Relaxed crystal structures

YAuTe2 (Cm), relaxed in r2SCAN+rVV10:
{"group": "Cm", "cell": {"a": 15.996, "b": 4.268, "c": 7.749, "beta": 115.49}, "sites": [["Y", "2a", 0, 0, 0], ["Y", "2a", 0.2608, 0, 0.3133], ["Au", "2a", 0.3444, 0, 0.7452], ["Au", "2a", 0.6097, 0, 0.3133], ["Te", "2a", 0.1514, 0, 0.5552], ["Te", "2a", 0.4039, 0, 0.1285], ["Te", "2a", 0.6488, 0, -0.0013], ["Te", "2a", 0.9035, 0, 0.5716]]}

AuAlO2 (P63/mmc), relaxed in r2SCAN+rVV10:
{"group": "P6_3/mmc", "cell": {"a": 2.89, "c": 12.202}, "sites": [["Au", "2c", "1/3", "2/3", 0.25], ["Al", "2a", 0, 0, 0], ["O", "4f", "1/3", "2/3", 0.0773]]}

Cu3AuI4 (P-43m), relaxed in r2SCAN+rVV10:
{"group": "P-43m", "cell": {"a": 6.089}, "sites": [["Au", "1a", 0, 0, 0], ["Cu", "3c", 0, 0.5, 0.5], ["I", "4e", 0.2614, 0.2614, 0.2614]]}

Cu2AuTaTe4 (P-42m), relaxed in r2SCAN+rVV10:
{"group": "P-42m", "cell": {"a": 5.949, "c": 6.1}, "sites": [["Ta", "1a", 0, 0, 0], ["Au", "1c", 0, 0, 0.5], ["Cu", "2e", 0.5, 0, 0], ["Te", "4n", 0.2647, 0.2647, 0.2424]]}

Au3WSbTe3 (R3m), relaxed in r2SCAN+rVV10:
{"group": "R3m", "cell": {"a": 8.684, "c": 10.644}, "sites": [["W", "3a", 0, 0, 0], ["Sb", "3a", 0, 0, 0.2566], ["Au", "9b", 0.8369, 0.1631, 0.1669], ["Te", "9b", 0.8322, 0.1678, 0.9139]]}

CuAu2TaTe4 (P-42m), relaxed in r2SCAN+rVV10:
{"group": "P-42m", "cell": {"a": 6.157, "c": 5.992}, "sites": [["Ta", "1a", 0, 0, 0], ["Cu", "1c", 0, 0, 0.5], ["Au", "2e", 0.5, 0, 0], ["Te", "4n", 0.2476, 0.2476, 0.2709]]}

CuAu2TaTe4 (I222), relaxed in r2SCAN+rVV10:
{"group": "I222", "cell": {"a": 6.366, "b": 12.085, "c": 5.918}, "sites": [["Ta", "2b", 0.5, 0, 0], ["Cu", "2d", 0, 0.5, 0], ["Au", "4i", 0, 0, 0.2398], ["Te", "8k", 0.2009, 0.3536, 0.2438]]}

CuAu2TaTe4 (Pma2), relaxed in r2SCAN+rVV10:
{"group": "Pma2", "cell": {"a": 8.595, "b": 8.596, "c": 6.145}, "sites": [["Ta", "2c", 0.25, 0.2475, 0], ["Cu", "2a", 0, 0, -0.0023], ["Au", "2b", 0, 0.5, 0.0032], ["Au", "2c", 0.25, 0.2325, 0.5004], ["Te", "4d", 0.5092, 0.2371, 0.2481], ["Te", "2c", 0.25, 0.9826, 0.7678], ["Te", "2c", 0.25, 0.5008, 0.7364]]}
